Relaxed structures from a DFT study of Bi on Si's site at the triple Shockley stacking fault (5,3) on (0001) in SiC (P63mc); 4H polytype

They can include metastable forms, forms that only their symmetry keeps from distorting, and reference structures, such as a clean host or a free molecule. Many lattices were held, and may come from another functional. Learned potentials proposed many of the starting structures, and made any amorphous part.

A periodic cell with the fault and a point defect at one site (1 Bi, 144 C and 143 Si atoms, charge +1), relaxed in r2SCAN:
288
Lattice="9.2277 -5.3276 0 0 10.6552 0 -1.538 -0.8879 30.1988" pbc="T T T"
Si 4.614 -2.664 0.009
Si 7.69 -2.664 0.009
Si 0 0 0.009
Si 3.076 0 0.009
Si 6.152 0 0.009
Si 1.538 2.663 0.009
Si 4.614 2.663 0.009
Si 7.69 2.664 0.009
Si 0 5.327 0.009
Si 3.076 5.327 0.009
Si 6.152 5.327 0.009
Si 1.538 7.991 0.009
C 4.614 -2.664 1.9
C 7.689 -2.664 1.9
C 0 0 1.9
C 3.076 0 1.9
C 6.152 0 1.9
C 1.538 2.663 1.9
C 4.614 2.664 1.9
C 7.69 2.664 1.9
C 0 5.327 1.9
C 3.076 5.327 1.9
C 6.152 5.327 1.9
C 1.538 7.991 1.9
Si 6.152 -3.552 2.52
Si 1.538 -0.888 2.52
Si 4.614 -0.888 2.52
Si 7.689 -0.888 2.52
Si 0 1.775 2.52
Si 3.076 1.776 2.52
Si 6.152 1.775 2.52
Si 1.538 4.44 2.52
Si 4.614 4.44 2.52
Si 7.69 4.439 2.52
Si 0 7.103 2.52
Si 3.076 7.103 2.52
C 6.151 -3.552 4.407
C 1.537 -0.888 4.406
C 4.614 -0.889 4.406
C 7.689 -0.889 4.407
C -0.001 1.775 4.406
C 3.075 1.775 4.406
C 6.151 1.775 4.406
C 1.537 4.439 4.406
C 4.613 4.439 4.406
C 7.689 4.439 4.407
C -0.001 7.103 4.407
C 3.075 7.103 4.407
Si 7.689 -4.44 5.033
Si 3.075 -1.776 5.031
Si 6.151 -1.777 5.032
Si 1.537 0.887 5.031
Si 4.613 0.887 5.031
Si 7.689 0.887 5.032
Si 0 3.551 5.031
Si 3.075 3.551 5.031
Si 6.15 3.551 5.031
Si 1.537 6.215 5.033
Si 4.613 6.215 5.032
Si -0.001 8.879 5.032
C 7.689 -4.441 6.928
C 3.075 -1.775 6.924
C 6.151 -1.777 6.928
C 1.537 0.887 6.926
C 4.613 0.887 6.926
C 7.689 0.887 6.927
C 0.001 3.55 6.924
C 3.075 3.551 6.926
C 6.149 3.55 6.924
C 1.537 6.215 6.928
C 4.613 6.215 6.928
C -0.001 8.878 6.928
Si 6.151 -3.552 7.546
Si 1.538 -0.888 7.542
Si 4.613 -0.888 7.542
Si 7.692 -0.891 7.54
Si -0.001 1.775 7.542
Si 3.075 1.775 7.542
Si 6.151 1.775 7.542
Si 1.537 4.439 7.542
Si 4.613 4.439 7.542
Si 7.686 4.437 7.541
Si -0.001 7.103 7.546
Si 3.075 7.107 7.541
C 6.152 -3.552 9.439
C 1.536 -0.887 9.435
C 4.615 -0.887 9.435
C 7.698 -0.893 9.429
C 0 1.773 9.435
C 3.075 1.775 9.436
C 6.151 1.773 9.434
C 1.54 4.44 9.435
C 4.612 4.44 9.435
C 7.681 4.434 9.43
C 0 7.103 9.439
C 3.076 7.113 9.429
Si -0.012 -0.007 10.04
Si 6.164 -0.007 10.04
Si 3.076 5.341 10.04
Si 4.615 -2.661 10.056
Si 7.692 -2.667 10.056
Si 3.076 -0.001 10.05
Si 1.537 2.664 10.05
Si 4.614 2.664 10.05
Si 7.687 2.661 10.056
Si 0.003 5.326 10.056
Si 6.149 5.326 10.056
Si 1.537 7.994 10.056
C -0.026 -0.016 11.924
C 6.179 -0.015 11.924
C 3.077 5.358 11.924
C 4.617 -2.656 11.952
C 7.696 -2.67 11.952
C 3.076 0.002 11.954
C 1.54 2.662 11.954
C 4.612 2.663 11.954
C 7.685 2.658 11.952
C 0.009 5.325 11.952
C 6.145 5.325 11.952
C 1.536 7.999 11.952
Si 1.501 0.866 12.516
Si 4.652 0.866 12.516
Si 3.076 3.595 12.515
Si 7.68 -4.445 12.572
Si 3.076 -1.776 12.577
Si 6.162 -1.783 12.571
Si 7.702 0.883 12.572
Si 0.001 3.551 12.576
Si 6.152 3.551 12.577
Si 1.538 6.227 12.572
Si 4.616 6.228 12.572
Si -0.009 8.872 12.572
C 1.334 0.769 14.387
C 4.82 0.77 14.387
C 3.077 3.79 14.387
C 7.657 -4.453 14.469
C 3.077 -1.766 14.474
C 6.182 -1.798 14.469
C 7.725 0.875 14.469
C 0.01 3.547 14.474
C 6.144 3.547 14.474
C 1.534 6.252 14.469
C 4.621 6.252 14.469
C -0.027 8.857 14.469
Si 6.153 -3.551 15.104
Si 1.501 -0.949 15.105
Si 4.653 -0.948 15.104
Si 7.699 -0.892 15.107
Si -0.071 1.773 15.105
Bi 3.077 1.776 15.101
Si 6.225 1.773 15.105
Si 7.683 4.435 15.107
Si 1.505 4.504 15.104
Si 4.649 4.504 15.105
Si 0.001 7.103 15.104
Si 3.077 7.113 15.107
C 6.154 -3.551 16.992
C 1.54 -0.886 16.993
C 4.615 -0.886 16.993
C 7.692 -0.888 16.994
C 0.003 1.775 16.993
C 6.152 1.775 16.993
C 1.541 4.439 16.993
C 4.614 4.439 16.993
C 7.691 4.44 16.994
C 0.002 7.104 16.992
C 3.077 7.105 16.994
C 3.078 1.776 17.241
Si 4.617 -2.668 17.637
Si 7.687 -2.663 17.636
Si -0.001 -0.002 17.638
Si 6.156 -0.001 17.638
Si 7.696 2.665 17.637
Si -0.002 5.331 17.636
Si 3.078 5.332 17.638
Si 6.157 5.332 17.637
Si 1.538 7.987 17.636
Si 3.077 -0.043 17.693
Si 1.502 2.686 17.693
Si 4.653 2.686 17.693
C 4.616 -2.664 19.524
C 7.69 -2.664 19.523
C 0.003 0.001 19.526
C 6.152 0.001 19.526
C 7.692 2.664 19.524
C 0.001 5.329 19.523
C 3.078 5.326 19.526
C 6.154 5.329 19.524
C 1.539 7.991 19.523
C 3.077 -0.016 19.559
C 1.525 2.673 19.559
C 4.63 2.673 19.559
Si 6.153 -3.551 20.156
Si 1.534 -0.895 20.171
Si 4.621 -0.894 20.17
Si 7.692 -0.888 20.156
Si -0.007 1.775 20.171
Si 3.077 1.776 20.169
Si 6.162 1.775 20.171
Si 1.536 4.448 20.171
Si 4.619 4.448 20.171
Si 7.691 4.44 20.156
Si 0.002 7.104 20.156
Si 3.077 7.104 20.157
C 6.152 -3.552 22.037
C 1.535 -0.89 22.045
C 4.618 -0.89 22.045
C 7.691 -0.889 22.037
C -0.003 1.774 22.045
C 3.076 1.776 22.045
C 6.156 1.774 22.045
C 1.538 4.444 22.045
C 4.615 4.444 22.045
C 7.689 4.439 22.037
C 0.001 7.103 22.037
C 3.076 7.105 22.037
Si 7.688 -4.441 22.672
Si 3.077 -1.777 22.672
Si 6.155 -1.777 22.672
Si 1.537 0.887 22.673
Si 4.616 0.887 22.673
Si 7.693 0.886 22.672
Si 0 3.552 22.672
Si 3.076 3.554 22.673
Si 6.153 3.552 22.672
Si 1.539 6.219 22.672
Si 4.614 6.219 22.672
Si -0.002 8.878 22.672
C 7.688 -4.441 24.551
C 3.076 -1.776 24.551
C 6.153 -1.777 24.551
C 1.537 0.888 24.551
C 4.614 0.887 24.551
C 7.691 0.887 24.55
C 0 3.552 24.551
C 3.076 3.552 24.551
C 6.152 3.552 24.551
C 1.538 6.217 24.551
C 4.614 6.217 24.55
C -0.002 8.878 24.551
Si 4.614 -2.664 25.184
Si 7.69 -2.665 25.184
Si -0.001 -0.001 25.184
Si 3.076 0 25.184
Si 6.153 -0.001 25.184
Si 1.538 2.664 25.184
Si 4.614 2.664 25.184
Si 7.689 2.663 25.184
Si 0.001 5.328 25.184
Si 3.076 5.329 25.184
Si 6.151 5.328 25.184
Si 1.538 7.992 25.184
C 4.614 -2.664 27.071
C 7.69 -2.664 27.071
C 0 0 27.071
C 3.076 0 27.071
C 6.152 -0.001 27.071
C 1.538 2.664 27.071
C 4.614 2.664 27.071
C 7.689 2.663 27.071
C 0 5.327 27.071
C 3.076 5.328 27.071
C 6.151 5.327 27.071
C 1.538 7.992 27.071
Si 7.689 -4.44 27.696
Si 3.076 -1.776 27.696
Si 6.152 -1.776 27.696
Si 1.538 0.888 27.695
Si 4.614 0.888 27.695
Si 7.69 0.887 27.696
Si 0 3.551 27.696
Si 3.076 3.552 27.696
Si 6.151 3.551 27.696
Si 1.538 6.216 27.696
Si 4.614 6.215 27.696
Si 0 8.879 27.696
C 7.689 -4.44 29.578
C 3.076 -1.776 29.578
C 6.152 -1.776 29.578
C 1.538 0.888 29.578
C 4.614 0.888 29.578
C 7.69 0.887 29.578
C 0 3.551 29.578
C 3.076 3.551 29.578
C 6.152 3.551 29.578
C 1.538 6.215 29.578
C 4.614 6.215 29.579
C 0 8.879 29.578

A periodic cell with the fault and a point defect at one site (1 Bi, 144 C and 143 Si atoms, charge +1), relaxed in r2SCAN:
288
Lattice="9.2277 -5.3276 0 0 10.6552 0 -1.538 -0.8879 30.1988" pbc="T T T"
Si 4.614 -2.665 0.015
Si 7.689 -2.665 0.015
Si 0 -0.001 0.014
Si 3.076 -0.001 0.015
Si 6.152 -0.001 0.015
Si 1.538 2.663 0.014
Si 4.614 2.663 0.015
Si 7.69 2.663 0.015
Si 0 5.327 0.015
Si 3.076 5.327 0.015
Si 6.151 5.327 0.015
Si 1.538 7.99 0.015
C 4.614 -2.665 1.904
C 7.69 -2.665 1.903
C 0 -0.001 1.903
C 3.076 -0.001 1.903
C 6.152 -0.001 1.904
C 1.538 2.663 1.903
C 4.614 2.663 1.903
C 7.69 2.663 1.904
C 0 5.327 1.904
C 3.076 5.327 1.904
C 6.152 5.327 1.904
C 1.538 7.99 1.903
Si 6.152 -3.553 2.526
Si 1.538 -0.889 2.526
Si 4.614 -0.889 2.526
Si 7.69 -0.889 2.526
Si 0 1.775 2.526
Si 3.076 1.775 2.526
Si 6.152 1.775 2.526
Si 1.538 4.439 2.526
Si 4.614 4.439 2.526
Si 7.69 4.439 2.526
Si 0 7.103 2.526
Si 3.076 7.103 2.526
C 6.151 -3.553 4.411
C 1.538 -0.889 4.41
C 4.614 -0.889 4.411
C 7.689 -0.889 4.411
C 0 1.775 4.41
C 3.076 1.775 4.41
C 6.152 1.775 4.411
C 1.538 4.438 4.411
C 4.614 4.439 4.411
C 7.69 4.439 4.41
C 0 7.102 4.411
C 3.076 7.102 4.411
Si 7.69 -4.441 5.037
Si 3.076 -1.777 5.038
Si 6.151 -1.777 5.038
Si 1.538 0.887 5.037
Si 4.614 0.887 5.038
Si 7.689 0.887 5.038
Si 0 3.551 5.038
Si 3.076 3.551 5.038
Si 6.152 3.55 5.038
Si 1.538 6.214 5.038
Si 4.614 6.214 5.038
Si 0 8.878 5.037
C 7.69 -4.441 6.929
C 3.076 -1.778 6.931
C 6.151 -1.777 6.931
C 1.537 0.886 6.929
C 4.613 0.887 6.93
C 7.689 0.886 6.931
C -0.001 3.55 6.931
C 3.076 3.55 6.931
C 6.151 3.55 6.931
C 1.538 6.214 6.931
C 4.614 6.214 6.931
C 0 8.878 6.929
Si 6.152 -3.554 7.548
Si 1.538 -0.889 7.548
Si 4.614 -0.889 7.549
Si 7.689 -0.889 7.549
Si 0 1.774 7.548
Si 3.075 1.774 7.548
Si 6.152 1.774 7.549
Si 1.538 4.438 7.549
Si 4.614 4.438 7.55
Si 7.69 4.438 7.548
Si 0 7.103 7.548
Si 3.076 7.102 7.549
C 6.154 -3.554 9.436
C 1.538 -0.889 9.438
C 4.614 -0.889 9.439
C 7.69 -0.888 9.439
C 0 1.775 9.438
C 3.074 1.774 9.436
C 6.151 1.775 9.439
C 1.538 4.439 9.439
C 4.614 4.438 9.439
C 7.69 4.439 9.438
C 0 7.104 9.436
C 3.077 7.102 9.439
Si 4.618 -2.667 10.055
Si 7.69 -2.665 10.056
Si 0 -0.001 10.056
Si 3.076 -0.001 10.056
Si 6.152 -0.001 10.06
Si 1.538 2.663 10.056
Si 4.611 2.661 10.055
Si 7.69 2.663 10.056
Si 0 5.331 10.055
Si 3.076 5.327 10.06
Si 6.153 5.327 10.056
Si 1.538 7.991 10.056
C 4.623 -2.669 11.944
C 7.693 -2.664 11.949
C 3.077 -0.003 11.949
C 1.537 2.664 11.949
C 4.606 2.658 11.944
C 7.689 2.664 11.949
C 0.001 5.337 11.944
C 6.153 5.325 11.949
C 1.541 7.992 11.949
C 0.001 -0.001 11.95
C 6.153 -0.001 11.954
C 3.077 5.327 11.954
Si 7.69 -4.44 12.564
Si 3.089 -1.783 12.554
Si 6.156 -1.777 12.57
Si 1.54 0.888 12.564
Si 4.612 0.885 12.57
Si 7.69 0.891 12.57
Si 3.074 3.55 12.57
Si 6.141 3.544 12.554
Si 0.001 3.565 12.554
Si 1.54 6.219 12.571
Si 4.618 6.213 12.571
Si 0.001 8.878 12.564
C 3.104 -1.791 14.439
C 6.127 3.536 14.438
C 0.001 3.581 14.439
C 7.693 -4.441 14.468
C 6.161 -1.778 14.467
C 1.537 0.887 14.468
C 4.609 0.882 14.467
C 7.69 0.896 14.467
C 3.069 3.549 14.467
C 1.542 6.224 14.467
C 4.622 6.209 14.467
C 0.002 8.882 14.468
Si 1.576 -0.909 15.03
Si 0.001 1.818 15.03
Si 7.655 4.418 15.029
Si 6.155 -3.552 15.091
Si 4.627 -0.893 15.085
Si 7.69 -0.876 15.085
Si 3.076 1.775 15.091
Si 6.143 1.769 15.085
Si 4.604 4.434 15.085
Si 1.54 4.452 15.085
Si 0.002 7.105 15.091
Si 3.088 7.096 15.085
C 1.744 -1.006 16.899
C 0.001 2.012 16.899
C 7.486 4.321 16.899
C 6.165 -3.558 16.99
C 4.651 -0.903 16.981
C 7.687 -0.85 16.981
C 3.066 1.769 16.99
C 6.123 1.753 16.981
C 4.58 4.425 16.981
C 1.545 4.477 16.981
C 0.002 7.116 16.99
C 3.108 7.08 16.981
Si 4.626 -2.67 17.624
Si 7.663 -2.598 17.622
Bi 0.001 0 17.625
Si 3.148 -0.008 17.622
Si 6.153 0 17.622
Si 7.649 2.606 17.622
Si 1.568 2.729 17.622
Si 4.605 2.657 17.624
Si 0.002 5.339 17.624
Si 3.078 5.327 17.622
Si 6.082 5.32 17.622
Si 1.582 7.934 17.622
C 4.619 -2.666 19.517
C 7.696 -2.663 19.516
C 3.076 -0.005 19.516
C 6.153 0 19.517
C 1.535 2.665 19.516
C 4.612 2.662 19.516
C 7.688 2.667 19.516
C 0.002 5.332 19.517
C 3.078 5.327 19.517
C 6.154 5.323 19.516
C 1.543 7.994 19.516
C 0.001 0 19.771
Si 6.154 -3.553 20.151
Si 1.578 -0.911 20.215
Si 4.621 -0.893 20.154
Si 7.692 -0.881 20.154
Si 0.001 1.821 20.215
Si 3.076 1.775 20.151
Si 6.146 1.773 20.154
Si 1.538 4.447 20.154
Si 4.609 4.435 20.154
Si 7.652 4.417 20.215
Si 0.001 7.105 20.151
Si 3.084 7.1 20.154
C 6.154 -3.554 22.033
C 4.616 -0.891 22.035
C 7.691 -0.886 22.035
C 3.074 1.774 22.033
C 6.149 1.775 22.035
C 1.537 4.442 22.036
C 4.613 4.436 22.035
C 0 7.106 22.033
C 3.079 7.102 22.036
C 1.553 -0.897 22.074
C 0 1.792 22.074
C 7.675 4.43 22.074
Si 7.685 -4.438 22.685
Si 3.089 -1.784 22.687
Si 6.155 -1.777 22.668
Si 1.543 0.89 22.685
Si 4.613 0.885 22.668
Si 7.689 0.89 22.668
Si 6.14 3.544 22.688
Si 0 3.566 22.687
Si 3.074 3.551 22.669
Si 1.539 6.217 22.668
Si 4.616 6.212 22.669
Si 0 8.873 22.685
C 6.153 -1.777 24.549
C 4.612 0.886 24.549
C 7.69 0.888 24.549
C 3.074 3.55 24.549
C 1.538 6.216 24.549
C 4.615 6.214 24.549
C 7.688 -4.44 24.558
C 3.081 -1.78 24.56
C 1.539 0.888 24.559
C 6.146 3.548 24.56
C 0 3.557 24.56
C 0 8.877 24.558
Si 4.618 -2.667 25.19
Si 7.69 -2.662 25.191
Si 0 -0.001 25.191
Si 3.078 -0.002 25.191
Si 6.152 -0.001 25.185
Si 1.538 2.666 25.191
Si 4.61 2.661 25.19
Si 7.688 2.662 25.191
Si 0 5.331 25.19
Si 3.076 5.327 25.185
Si 6.15 5.326 25.191
Si 1.54 7.989 25.191
C 4.616 -2.666 27.075
C 7.69 -2.664 27.075
C 0 -0.001 27.075
C 3.076 -0.001 27.075
C 6.152 -0.001 27.071
C 1.538 2.664 27.075
C 4.612 2.662 27.075
C 7.689 2.663 27.075
C 0 5.329 27.075
C 3.076 5.327 27.072
C 6.151 5.326 27.075
C 1.539 7.99 27.075
Si 7.689 -4.44 27.701
Si 3.077 -1.777 27.701
Si 6.152 -1.776 27.701
Si 1.538 0.887 27.701
Si 4.614 0.887 27.701
Si 7.689 0.887 27.701
Si 0 3.552 27.701
Si 3.075 3.551 27.702
Si 6.151 3.55 27.701
Si 1.538 6.215 27.701
Si 4.614 6.214 27.701
Si 0 8.878 27.701
C 7.69 -4.44 29.582
C 3.076 -1.777 29.582
C 6.152 -1.776 29.582
C 1.538 0.887 29.582
C 4.614 0.887 29.582
C 7.689 0.887 29.582
C 0 3.551 29.582
C 3.076 3.551 29.582
C 6.151 3.551 29.582
C 1.538 6.215 29.582
C 4.613 6.214 29.582
C 0 8.878 29.582

A periodic cell with the fault and a point defect at one site (1 Bi, 144 C and 143 Si atoms, charge +1), relaxed in r2SCAN:
288
Lattice="9.2277 -5.3276 0 0 10.6552 0 -1.538 -0.8879 30.1988" pbc="T T T"
Si 4.614 -2.664 0.003
Si 7.69 -2.664 0.003
Si 0 0 0.003
Si 3.076 0 0.003
Si 6.152 0 0.003
Si 1.538 2.664 0.003
Si 4.614 2.663 0.003
Si 7.69 2.664 0.003
Si 0 5.327 0.003
Si 3.076 5.327 0.003
Si 6.152 5.327 0.003
Si 1.538 7.991 0.003
C 4.614 -2.664 1.895
C 7.69 -2.664 1.896
C 0 -0.001 1.896
C 3.076 0 1.896
C 6.152 -0.001 1.895
C 1.538 2.664 1.896
C 4.614 2.663 1.896
C 7.69 2.663 1.895
C 0 5.328 1.895
C 3.076 5.328 1.895
C 6.152 5.327 1.895
C 1.538 7.991 1.896
Si 6.152 -3.553 2.513
Si 1.538 -0.888 2.514
Si 4.615 -0.889 2.514
Si 7.69 -0.888 2.513
Si 0 1.775 2.514
Si 3.076 1.775 2.514
Si 6.152 1.775 2.513
Si 1.538 4.44 2.514
Si 4.613 4.44 2.513
Si 7.689 4.439 2.514
Si 0 7.103 2.513
Si 3.077 7.103 2.513
C 6.151 -3.554 4.402
C 1.537 -0.889 4.403
C 4.615 -0.89 4.403
C 7.69 -0.888 4.402
C 0 1.775 4.403
C 3.075 1.775 4.403
C 6.151 1.774 4.402
C 1.537 4.44 4.403
C 4.612 4.439 4.402
C 7.688 4.438 4.403
C -0.002 7.103 4.402
C 3.076 7.103 4.402
Si 7.689 -4.441 5.026
Si 3.076 -1.777 5.026
Si 6.155 -1.779 5.024
Si 1.537 0.887 5.026
Si 4.614 0.887 5.026
Si 7.689 0.887 5.028
Si 6.148 3.549 5.024
Si -0.001 3.551 5.026
Si 3.075 3.551 5.025
Si 1.537 6.219 5.024
Si 4.613 6.214 5.028
Si -0.001 8.878 5.026
C 7.689 -4.443 6.923
C 3.077 -1.776 6.923
C 6.159 -1.782 6.917
C 1.537 0.886 6.924
C 4.613 0.884 6.923
C 7.689 0.887 6.926
C 6.142 3.546 6.917
C 0.001 3.551 6.923
C 3.073 3.551 6.923
C 1.537 6.224 6.917
C 4.613 6.214 6.926
C -0.003 8.879 6.923
Si 6.153 -3.555 7.541
Si 1.537 -0.89 7.536
Si 4.625 -0.896 7.526
Si 7.692 -0.89 7.541
Si -0.002 1.775 7.536
Si 3.075 1.775 7.536
Si 6.148 1.772 7.541
Si 4.609 4.437 7.541
Si 7.677 4.431 7.526
Si 1.537 4.452 7.525
Si -0.002 7.106 7.541
Si 3.076 7.105 7.541
C 6.156 -3.559 9.437
C 1.537 -0.887 9.439
C 4.639 -0.904 9.409
C 7.696 -0.891 9.436
C 0.001 1.773 9.439
C 3.073 1.774 9.439
C 6.145 1.769 9.436
C 4.605 4.437 9.437
C 7.663 4.423 9.41
C 1.537 4.469 9.409
C -0.003 7.11 9.437
C 3.077 7.11 9.437
Si -0.038 -0.023 10.002
Si 3.113 -0.023 10.002
Si 1.537 2.706 10.001
Si 4.623 -2.672 10.057
Si 7.689 -2.665 10.061
Si 6.162 -0.006 10.057
Si 4.613 2.663 10.061
Si 7.679 2.655 10.057
Si -0.002 5.338 10.057
Si 3.076 5.339 10.057
Si 6.14 5.322 10.057
Si 1.537 7.99 10.061
C -0.205 -0.119 11.873
C 3.28 -0.119 11.873
C 1.537 2.899 11.873
C 4.641 -2.687 11.954
C 7.698 -2.67 11.959
C 6.185 -0.014 11.954
C 7.661 2.64 11.954
C 4.605 2.658 11.959
C 6.117 5.314 11.954
C -0.006 5.362 11.954
C 3.081 5.363 11.954
C 1.537 8 11.959
Si 7.618 -4.443 12.59
Si 3.113 -1.838 12.59
Si 6.159 -1.781 12.592
Bi 1.537 0.887 12.591
Si 4.685 0.885 12.59
Si 7.689 0.887 12.59
Si 6.143 3.546 12.592
Si -0.035 3.614 12.59
Si 3.109 3.615 12.59
Si 1.537 6.224 12.592
Si 4.613 6.215 12.59
Si -0.038 8.817 12.59
C 7.691 -4.44 14.479
C 3.075 -1.775 14.479
C 6.152 -1.776 14.479
C 4.613 0.888 14.479
C 7.69 0.888 14.48
C 0.001 3.55 14.479
C 3.075 3.551 14.479
C 6.152 3.552 14.479
C 1.538 6.215 14.479
C 4.614 6.216 14.48
C 0.001 8.88 14.479
C 1.538 0.888 14.734
Si 6.147 -3.549 15.118
Si 4.617 -0.889 15.117
Si 7.685 -0.885 15.118
Si 6.157 1.778 15.118
Si 1.538 4.442 15.117
Si 4.619 4.443 15.118
Si 7.687 4.438 15.118
Si 0 7.098 15.118
Si 3.076 7.098 15.118
Si 1.538 -0.932 15.176
Si -0.038 1.798 15.176
Si 3.114 1.798 15.176
C 6.151 -3.55 16.999
C 1.539 -0.905 17.036
C 4.614 -0.887 16.999
C 7.688 -0.888 16.999
C -0.014 1.785 17.036
C 3.092 1.785 17.036
C 6.154 1.778 16.999
C 1.539 4.439 16.999
C 4.617 4.44 17
C 7.692 4.441 16.999
C 0.002 7.102 16.999
C 3.076 7.102 17
Si 4.613 -2.664 17.638
Si 6.152 0.003 17.638
Si 7.693 2.663 17.638
Si -0.001 5.327 17.638
Si 3.078 5.327 17.638
Si 6.153 5.33 17.638
Si 7.679 -2.657 17.656
Si -0.004 -0.002 17.652
Si 3.081 -0.002 17.652
Si 1.539 2.67 17.651
Si 4.627 2.671 17.655
Si 1.539 7.978 17.656
C 4.613 -2.663 19.524
C 7.685 -2.66 19.535
C 0 0 19.532
C 3.078 0 19.532
C 6.152 0.002 19.524
C 1.539 2.665 19.532
C 4.62 2.668 19.535
C 7.692 2.665 19.524
C 0 5.327 19.524
C 3.078 5.327 19.524
C 6.153 5.33 19.524
C 1.539 7.986 19.535
Si 6.15 -3.551 20.158
Si 1.539 -0.89 20.159
Si 4.616 -0.888 20.157
Si 7.689 -0.885 20.158
Si -0.001 1.778 20.159
Si 3.079 1.778 20.159
Si 6.155 1.777 20.158
Si 1.539 4.442 20.157
Si 4.617 4.443 20.158
Si 7.689 4.44 20.157
Si 0 7.101 20.158
Si 3.078 7.102 20.158
C 6.151 -3.552 22.038
C 1.538 -0.888 22.038
C 4.615 -0.888 22.036
C 7.69 -0.886 22.037
C 0 1.776 22.038
C 3.077 1.776 22.038
C 6.153 1.776 22.037
C 1.538 4.441 22.036
C 4.614 4.441 22.037
C 7.689 4.439 22.036
C -0.001 7.103 22.037
C 3.077 7.103 22.038
Si 7.689 -4.44 22.665
Si 3.077 -1.776 22.665
Si 6.152 -1.776 22.665
Si 1.538 0.888 22.665
Si 4.615 0.888 22.665
Si 7.69 0.888 22.667
Si 0 3.553 22.665
Si 3.076 3.553 22.665
Si 6.152 3.552 22.666
Si 1.538 6.216 22.665
Si 4.614 6.216 22.667
Si 0 8.879 22.665
C 7.69 -4.44 24.546
C 3.077 -1.776 24.547
C 6.152 -1.776 24.547
C 1.538 0.888 24.546
C 4.614 0.888 24.546
C 7.69 0.888 24.547
C 0 3.552 24.547
C 3.076 3.552 24.546
C 6.152 3.552 24.547
C 1.538 6.216 24.546
C 4.614 6.216 24.548
C 0 8.879 24.547
Si 4.614 -2.664 25.178
Si 7.69 -2.664 25.178
Si 0 0 25.178
Si 3.076 0 25.178
Si 6.152 0 25.178
Si 1.538 2.664 25.178
Si 4.614 2.664 25.178
Si 7.69 2.664 25.178
Si 0 5.328 25.178
Si 3.076 5.328 25.178
Si 6.152 5.328 25.178
Si 1.538 7.992 25.178
C 4.614 -2.664 27.067
C 7.69 -2.664 27.067
C 0 0 27.067
C 3.076 0 27.067
C 6.152 0 27.067
C 1.538 2.664 27.067
C 4.614 2.664 27.067
C 7.69 2.664 27.067
C 0 5.328 27.067
C 3.076 5.328 27.067
C 6.152 5.327 27.067
C 1.538 7.992 27.067
Si 7.69 -4.44 27.689
Si 3.076 -1.776 27.689
Si 6.152 -1.776 27.689
Si 1.538 0.888 27.689
Si 4.614 0.888 27.689
Si 7.69 0.888 27.689
Si 0 3.552 27.689
Si 3.076 3.552 27.689
Si 6.152 3.552 27.689
Si 1.538 6.216 27.689
Si 4.614 6.215 27.69
Si 0 8.879 27.689
C 7.69 -4.44 29.575
C 3.076 -1.776 29.574
C 6.152 -1.776 29.574
C 1.538 0.888 29.575
C 4.614 0.887 29.574
C 7.69 0.888 29.574
C 0 3.551 29.574
C 3.076 3.551 29.574
C 6.152 3.551 29.574
C 1.538 6.215 29.574
C 4.614 6.215 29.575
C 0 8.879 29.575
